Relaxed surfaces of Bi8Te9 (R-3m)

Miller indices refer to the conventional cell with roughly a = 4.5 Å, c = 104.7 Å. A slab's termination, or an adsorbate's site, needn't be the most stable one. Unless it was free, the lattice is the bulk crystal's, which may come from another functional.

A (12-38) slab (64 Bi and 72 Te atoms), relaxed in r2SCAN+rVV10:
136
Lattice="11.6794 0 0 3.337 35.4304 0 0 0 25.9664" pbc="T T F"
Te 4.879 27.592 7.302
Te 8.277 2.552 7.449
Te 3.151 13.142 7.47
Bi 12.496 14.933 7.671
Te 9.98 23.791 7.668
Bi 7.239 25.862 7.738
Bi 10.592 0.791 7.935
Te 5.012 34.153 7.925
Bi 12.501 21.463 8.003
Te 8.443 9.505 8.217
Bi 6.034 11.201 8.16
Te 3.328 19.858 8.194
Bi 11.044 6.988 8.471
Bi 7.604 32.034 8.544
Te 12.415 27.398 8.594
Te 10.024 30.328 8.565
Te 4.137 2.442 8.745
Te 1.833 5.525 8.737
Te 10.819 12.752 8.738
Bi 5.97 17.334 8.739
Bi 8.295 15.492 8.921
Bi 3.209 25.893 8.93
Te 5.825 23.653 9.015
Bi 6.603 0.965 9.159
Bi 1.739 11.291 9.285
Bi 8.485 21.832 9.316
Te 12.508 34.086 9.319
Te 4.312 9.304 9.484
Te 10.833 19.808 9.637
Bi 3.418 32.376 9.73
Bi 1.632 16.895 9.843
Bi 6.928 7.344 9.968
Te 5.825 30.213 10.044
Bi 10.856 25.426 10.104
Te 11.675 2.255 10.248
Te 9.325 5.46 10.214
Bi 4.227 15.346 10.189
Te 8.299 27.195 10.156
Bi 2.54 0.5 10.266
Te 13.276 23.219 10.434
Te 6.798 12.831 10.541
Bi 4.132 21.026 10.693
Te 8.328 33.749 10.788
Te 11.719 8.924 10.906
Bi 9.286 10.981 10.855
Te 6.668 19.419 10.994
Bi 10.827 31.432 11.109
Bi 2.575 6.701 11.29
Bi 9.225 16.864 11.392
Te 13.393 29.99 11.399
Te 5.165 5.241 11.559
Te 4.069 26.958 11.585
Te 7.531 2.171 11.748
Bi 11.702 15.138 11.745
Bi 6.604 25.247 11.743
Te 2.5 12.576 11.909
Te 9.089 23.069 11.94
Bi 10.027 0.372 12.044
Bi 5.022 10.931 12.292
Bi 11.746 21.261 12.348
Te 4.165 33.663 12.257
Te 7.563 8.828 12.453
Te 2.442 19.291 12.511
Bi 6.728 31.495 12.548
Bi 5.016 16.741 12.785
Bi 10.247 6.85 12.858
Te 11.598 26.861 12.947
Te 3.343 2.025 13.003
Te 0.916 4.956 13.019
Te 9.171 29.791 12.964
Bi 13.946 24.966 13.109
Bi 7.498 15.075 13.181
Bi 5.786 0.321 13.419
Te 10.072 12.525 13.455
Te 4.951 22.988 13.514
Bi 12.447 10.555 13.619
Bi 7.492 20.885 13.674
Te 11.685 33.584 13.71
Bi 14.166 31.444 13.923
Te 3.424 8.747 14.026
Te 10.014 19.24 14.058
Bi 5.909 6.569 14.223
Bi 12.491 16.678 14.222
Te 4.983 29.646 14.218
Te 8.445 4.858 14.381
Te 7.349 26.575 14.407
Te 10.8 1.826 14.568
Bi 3.289 14.952 14.574
Bi 9.939 25.116 14.677
Bi 1.687 0.384 14.858
Te 5.845 12.397 14.972
Bi 3.228 20.835 15.112
Te 12.474 22.892 15.06
Te 7.523 33.497 15.178
Bi 8.381 10.791 15.274
Te 5.715 18.985 15.426
Te 10.917 8.597 15.532
Te 12.518 29.561 15.718
Bi 9.973 31.316 15.7
Te 4.215 4.621 15.811
Bi 8.287 16.47 15.778
Te 3.189 26.356 15.752
Te 6.689 1.603 15.922
Bi 1.658 6.39 15.862
Bi 5.585 24.472 15.999
Bi 10.882 14.921 16.123
Bi 12.433 34.87 16.236
Te 1.68 12.008 16.329
Te 8.202 22.512 16.483
Te 3.342 33.16 16.648
Bi 4.029 9.984 16.65
Bi 10.775 20.525 16.681
Bi 5.911 30.851 16.807
Bi 9.304 5.923 17.036
Te 6.688 8.163 16.952
Bi 4.218 16.324 17.045
Bi 6.543 14.482 17.228
Te 13.374 19.064 17.228
Te 10.681 26.291 17.229
Te 8.377 29.374 17.222
Te 2.489 1.488 17.401
Te 11.778 4.418 17.372
Bi 8.247 35.212 17.422
Bi 13.149 24.828 17.495
Te 4.071 22.311 17.749
Te 9.186 11.958 17.773
Bi 6.48 20.615 17.807
Bi 11.692 10.353 17.964
Bi 13.601 31.026 18.031
Te 10.839 33.093 18.041
Bi 5.274 5.955 18.228
Te 2.533 8.025 18.299
Bi 11.697 16.883 18.295
Te 9.362 18.675 18.496
Te 4.237 29.265 18.518
Te 7.634 4.224 18.665

A (1 2 -3 11) slab (64 Bi and 72 Te atoms), relaxed in r2SCAN+rVV10 with the first 54 atoms held:
136
Lattice="11.6794 0 0 -4.1712 35.6165 0 0 0 26.09" pbc="T T F"
Bi 9.177 10.349 10.904
Te 8.342 26.652 10.921
Te 5.84 29.632 10.882
Te 0 8.287 11.081
Bi -0.834 24.902 11.145
Bi 2.503 6.2 11.254
Te 1.668 22.816 11.318
Te 7.508 1.471 11.517
Te 5.005 4.451 11.478
Bi 4.171 20.754 11.495
Te 6.674 18.983 11.716
Bi 5.84 35.332 11.74
Bi 9.177 16.3 11.799
Te -3.337 33.252 11.914
Bi 0 14.588 12.029
Te 2.503 11.904 12.112
Bi -0.834 31.173 12.088
Bi 5.005 10.134 12.333
Te 4.171 26.437 12.35
Te 1.668 29.417 12.311
Te 7.508 8.072 12.51
Bi 6.674 24.687 12.574
Bi 10.011 5.985 12.683
Te -2.503 22.601 12.747
Te 3.337 1.256 12.945
Te 0.834 4.236 12.907
Bi 0 20.539 12.924
Te 2.503 18.769 13.145
Bi 5.005 16.085 13.228
Bi 1.668 35.117 13.168
Te 4.171 33.037 13.343
Te 10.011 11.689 13.541
Bi 7.508 14.373 13.457
Bi 6.674 30.958 13.517
Te -2.503 29.202 13.74
Bi 0.834 9.919 13.762
Te 0 26.222 13.779
Te 3.337 7.857 13.938
Bi 2.503 24.473 14.003
Bi 5.84 5.77 14.112
Te 5.005 22.386 14.176
Te 8.342 4.021 14.336
Te 10.845 1.041 14.374
Bi 7.508 20.324 14.353
Te -1.668 18.554 14.573
Bi -2.503 34.902 14.597
Bi 0.834 15.87 14.657
Te 0 32.822 14.772
Bi 3.337 14.158 14.886
Bi 2.503 30.743 14.946
Te 5.84 11.474 14.97
Bi 8.342 9.704 15.19
Te 7.508 26.007 15.208
Te 5.005 28.987 15.169
Te 8.256 2.177 7.263
Te -2.502 33.97 7.619
Bi 10.61 0.413 7.674
Te 3.331 12.636 7.879
Bi -1.592 17.158 7.851
Te 2.507 30.09 8.021
Te 4.92 27.123 8.092
Bi 0.098 31.804 8.051
Bi 0.51 15.091 8.156
Bi 5.715 10.826 8.285
Te 8.375 8.873 8.391
Te -1.651 23.332 8.506
Bi 7.27 25.394 8.478
Te 4.119 2.021 8.601
Bi -0.748 6.605 8.559
Te 1.753 5.119 8.66
Bi 0.843 21.081 8.779
Bi 6.574 0.472 8.859
Te 3.352 19.582 8.894
Te 5.007 33.816 8.894
Te -0.904 12.475 9.177
Bi 8.167 15.231 9.157
Bi 5.847 17.139 9.288
Bi 7.613 32.081 9.293
Bi 1.608 10.898 9.428
Te -1.69 29.955 9.45
Te 4.207 8.698 9.542
Te 0.72 26.905 9.559
Te 5.852 23.149 9.692
Bi 3.202 25.43 9.712
Bi 6.789 6.73 9.867
Bi 2.552 0.03 10.083
Te -0.032 1.726 10.101
Te 9.201 4.785 10.059
Bi 8.428 21.474 10.066
Te -0.902 19.169 10.178
Bi 1.707 16.648 10.435
Te 0.794 33.422 10.41
Bi 4.214 14.917 10.507
Bi 3.335 31.154 10.567
Te 6.682 12.17 10.758
Te -0.766 7.749 15.449
Bi -1.666 24.48 15.516
Te 6.665 0.726 15.748
Te 4.196 3.758 15.727
Te 0.858 22.167 15.662
Bi 1.622 5.445 15.751
Bi -0.836 13.6 15.924
Bi 4.905 34.235 15.94
Te 5.823 18.19 15.973
Bi 3.246 20.09 16.026
Bi 8.509 15.538 16.103
Bi -1.544 30.181 16.397
Te 7.488 32.475 16.359
Te 1.709 11.142 16.525
Te 0.954 28.729 16.537
Bi 4.036 9.003 16.622
Te 3.376 25.642 16.754
Bi 5.702 23.667 16.887
Bi 9.293 5.048 16.974
Te 6.685 7.315 16.993
Te 8.292 21.699 17.115
Te 2.436 0.39 17.176
Bi 0.755 34.432 17.158
Te 0.055 3.486 17.258
Bi 6.637 13.502 17.309
Bi 4.515 15.565 17.274
Bi -0.758 19.57 17.255
Te 1.716 18.03 17.489
Bi 6.052 30.277 17.596
Te 3.312 32.321 17.559
Te 9.133 10.906 17.747
Bi -0.051 9.331 17.938
Te -3.277 28.497 17.988
Bi 1.559 23.84 18.137
Te -0.849 25.505 18.08
Bi 5.257 5.052 18.159
Te 2.514 7.095 18.248
Bi 6.871 19.542 18.439
Te 4.211 21.602 18.471
Te 7.621 3.327 18.571
Te 9.252 17.763 18.779

A (12-35) slab (64 Bi and 72 Te atoms), relaxed in r2SCAN+rVV10 with the first 52 atoms held:
136
Lattice="11.6794 0 0 -0.8342 35.3025 0 0 0 26.4662" pbc="T T F"
Te 1.668 34.81 11.071
Bi 0 7.892 11.161
Bi 9.177 16.315 11.254
Te 6.674 24.359 11.322
Bi 4.171 32.751 11.413
Te 2.503 6.166 11.526
Te 0 13.646 11.555
Bi 9.177 22.319 11.665
Te 5.005 3.199 11.806
Te 6.674 31.019 11.777
Bi 2.503 11.9 11.918
Te 0 20.572 12.028
Te 9.177 28.052 12.057
Bi 7.508 1.467 12.17
Te 5.005 9.859 12.261
Bi 2.503 17.903 12.329
Bi 0 26.326 12.422
Te 9.177 34.711 12.512
Bi 7.508 7.793 12.603
Bi 5.005 16.216 12.696
Te 2.503 24.261 12.763
Bi 0 32.652 12.854
Te 10.011 6.068 12.968
Te 7.508 13.548 12.996
Bi 5.005 22.22 13.107
Te 0.834 3.101 13.248
Te 2.503 30.92 13.219
Bi 10.011 11.801 13.36
Te 7.508 20.473 13.47
Te 5.005 27.954 13.499
Bi 3.337 1.369 13.612
Te 0.834 9.76 13.703
Bi 10.011 17.805 13.77
Bi 7.508 26.228 13.863
Bi 3.337 7.695 14.044
Te 5.005 34.612 13.954
Bi 0.834 16.118 14.138
Te 10.011 24.162 14.205
Bi 7.508 32.554 14.296
Te 5.84 5.969 14.409
Te 3.337 13.449 14.438
Bi 0.834 22.121 14.548
Te 8.342 3.002 14.689
Te 10.011 30.822 14.66
Bi 5.84 11.703 14.801
Te 3.337 20.375 14.911
Te 0.834 27.855 14.94
Bi 10.845 1.27 15.053
Te 8.342 9.662 15.144
Bi 5.84 17.706 15.212
Bi 3.337 26.129 15.305
Te 0.834 34.514 15.395
Te 0.763 14.07 7.293
Te 5.766 3.528 7.482
Bi 3.142 12.305 7.783
Te 9.933 28.401 7.757
Te 5.79 10.287 7.929
Bi 8.135 1.837 8.064
Te 10.017 35.081 8.197
Bi 3.373 18.479 8.317
Bi 0.617 26.734 8.308
Bi 8.42 8.102 8.447
Te 3.351 24.645 8.429
Te 8.294 13.956 8.62
Te 10.919 6.623 8.661
Bi 5.545 16.531 8.706
Bi 0.942 33.021 8.828
Te 1.626 3.521 8.851
Te 3.417 31.44 8.928
Bi 10.765 12.422 8.969
Bi 5.884 22.435 8.952
Te 5.796 28.345 9.097
Bi 4.078 1.99 9.229
Te 8.382 20.932 9.173
Te 1.711 10.27 9.27
Te 5.864 35.021 9.439
Bi 8.243 26.829 9.499
Te 10.868 24.562 9.644
Bi 4.298 8.338 9.719
Bi 1.517 16.554 9.768
Bi 10.825 18.408 9.809
Te 6.655 6.385 10.025
Bi 8.444 33.297 10.024
Te 4.159 13.884 10.117
Bi 6.72 12.033 10.222
Bi 1.753 22.918 10.178
Te 9.146 3.359 10.378
Te 10.857 31.224 10.359
Bi 0.039 1.673 10.493
Te 4.114 20.648 10.488
Te 1.651 28.206 10.641
Te 9.12 9.976 10.776
Bi 4.229 26.516 10.767
Bi 6.734 18.128 10.956
Bi 8.282 15.894 15.51
Bi 10.788 7.505 15.699
Te 5.896 24.045 15.69
Te 1.686 5.815 15.825
Te 10.903 13.374 15.978
Bi 3.298 32.348 15.973
Te 4.159 2.797 16.107
Te 5.87 30.662 16.088
Bi 8.296 21.988 16.244
Bi 1.584 11.103 16.288
Te 10.857 20.137 16.349
Bi 6.572 0.724 16.442
Te 8.362 27.636 16.441
Bi 4.191 15.613 16.657
Bi 1.82 17.467 16.698
Bi 10.718 25.684 16.747
Te 4.149 9.459 16.822
Bi 6.774 7.192 16.968
Te 8.318 34.302 17.027
Te 1.626 23.751 17.196
Bi -0.741 32.031 17.237
Te 6.634 13.089 17.293
Te 9.221 5.676 17.369
Te 11.6 2.581 17.538
Bi 9.132 11.586 17.514
Bi 4.251 21.599 17.497
Bi 2.395 1 17.638
Te 1.711 30.5 17.616
Bi 9.471 17.49 17.761
Te 6.722 20.065 17.846
Te 4.097 27.398 17.805
Te -0.014 9.376 18.037
Bi 6.596 25.919 18.019
Bi -0.036 15.542 18.149
Bi 2.72 7.287 18.158
Te 4.165 34.242 18.269
Bi 6.881 32.184 18.402
Te 9.226 23.734 18.538
Te 5.084 5.62 18.71
Bi 0.195 21.716 18.683
Te 9.25 30.493 18.984
Te 2.574 19.951 19.174

A (21-31) slab (64 Bi and 72 Te atoms), relaxed in r2SCAN+rVV10 with the first 56 atoms held:
136
Lattice="11.6794 0 0 2.5027 35.2235 0 0 0 27.2808" pbc="T T F"
Bi 3.337 12.46 11.303
Te 3.337 6.713 11.382
Te 3.337 0.04 11.473
Bi 5.84 22.843 11.643
Te 5.84 28.589 11.564
Bi 5.84 16.826 11.725
Te 5.84 10.454 11.812
Te 5.84 3.779 11.904
Bi 8.342 33.239 11.983
Te 8.342 21.132 12.148
Bi 8.342 26.899 12.069
Te 8.342 14.191 12.243
Bi 8.342 8.423 12.322
Bi 8.342 2.083 12.409
Te 10.845 31.543 12.487
Te 10.845 24.868 12.579
Bi 10.845 12.48 12.748
Bi 10.845 18.497 12.666
Te 10.845 6.733 12.827
Te 10.845 0.059 12.918
Te 13.348 28.609 13.009
Bi 1.668 22.862 13.088
Bi 1.668 16.845 13.17
Te 1.668 3.799 13.349
Te 1.668 10.474 13.257
Bi 4.171 33.259 13.427
Bi 4.171 26.919 13.514
Te 4.171 21.151 13.593
Te 4.171 14.211 13.688
Bi 4.171 8.443 13.767
Bi 4.171 2.103 13.853
Te 6.674 31.563 13.932
Te 6.674 24.888 14.024
Bi 6.674 18.517 14.111
Bi 6.674 12.499 14.193
Te 6.674 6.753 14.272
Te 6.674 0.079 14.363
Bi 9.177 22.882 14.533
Te 9.177 28.629 14.454
Bi 9.177 16.865 14.615
Te 9.177 10.493 14.702
Te 9.177 3.819 14.793
Bi 11.679 33.279 14.872
Te 11.679 21.171 15.038
Bi 11.679 26.939 14.959
Te 11.679 14.23 15.133
Bi 11.679 8.463 15.212
Bi 11.679 2.122 15.298
Te 2.503 31.582 15.377
Te 2.503 24.908 15.468
Bi 2.503 12.519 15.638
Bi 2.503 18.536 15.555
Te 2.503 6.773 15.716
Te 2.503 0.099 15.808
Te 5.005 28.648 15.899
Bi 5.005 22.902 15.977
Te 6.576 28.573 7.268
Te 6.622 3.817 7.628
Bi 8.939 26.962 7.93
Te 9.146 14.213 7.986
Te 11.673 24.878 8.216
Bi 8.968 2.146 8.293
Te 0.007 0.065 8.589
Bi 11.539 12.494 8.633
Bi 11.73 18.756 8.592
Te 2.434 28.608 8.587
Te 2.448 3.836 8.93
Bi 2.533 22.692 8.898
Te 2.502 10.546 8.994
Bi 2.227 16.836 9.141
Bi 4.896 27.154 9.133
Te 5.047 21.224 9.283
Bi 4.922 2.369 9.445
Te 4.916 14.216 9.433
Bi 5.121 33.275 9.386
Te 7.523 24.919 9.466
Bi 5.082 8.331 9.65
Te 7.59 31.696 9.644
Te 7.541 0.14 9.837
Bi 7.416 12.746 9.783
Te 7.589 6.889 9.982
Bi 7.5 18.788 10.113
Bi 10.093 23.303 10.119
Te 9.996 28.625 10.128
Bi 9.882 16.949 10.217
Te 10.087 10.588 10.27
Bi 12.548 26.936 10.41
Te 10.008 3.823 10.483
Te 12.434 21.05 10.602
Bi 12.627 33.658 10.559
Bi 0.884 2.127 10.728
Bi 0.989 8.73 10.844
Te 12.515 14.292 10.83
Te 3.253 24.714 11.044
Te 3.353 31.615 11.049
Bi 3.393 18.593 11.261
Bi 4.95 16.769 16.02
Te 4.99 3.747 16.232
Te 5.09 10.648 16.236
Bi 7.353 26.632 16.437
Te 7.506 21.07 16.451
Bi 7.459 33.234 16.553
Bi 7.395 1.704 16.722
Te 7.587 14.312 16.679
Te 10.014 31.538 16.798
Bi 7.474 8.426 16.87
Te 9.935 24.774 17.011
Bi 10.14 18.413 17.064
Te 10.026 6.737 17.152
Bi 9.929 12.059 17.162
Bi 12.521 16.574 17.168
Te 12.433 28.473 17.299
Te 9.978 -0.002 17.444
Bi 12.606 22.615 17.498
Te 0.753 3.665 17.636
Bi 3.261 27.031 17.631
Te 0.82 10.443 17.815
Te 3.426 21.146 17.848
Bi 3.42 32.992 17.835
Bi 3.222 2.087 17.895
Te 3.295 14.138 17.998
Bi 3.446 8.208 18.148
Bi 6.116 18.526 18.14
Te 5.841 24.816 18.286
Bi 5.809 12.67 18.383
Te 5.894 31.526 18.35
Bi 8.482 22.868 18.648
Te 5.833 0.074 18.692
Te 5.908 6.754 18.694
Bi 8.292 16.606 18.689
Bi 11.054 33.216 18.988
Te 8.349 10.484 19.065
Te 10.876 21.149 19.294
Bi 11.083 8.399 19.351
Te 13.399 31.545 19.653
Te 1.766 6.788 20.012
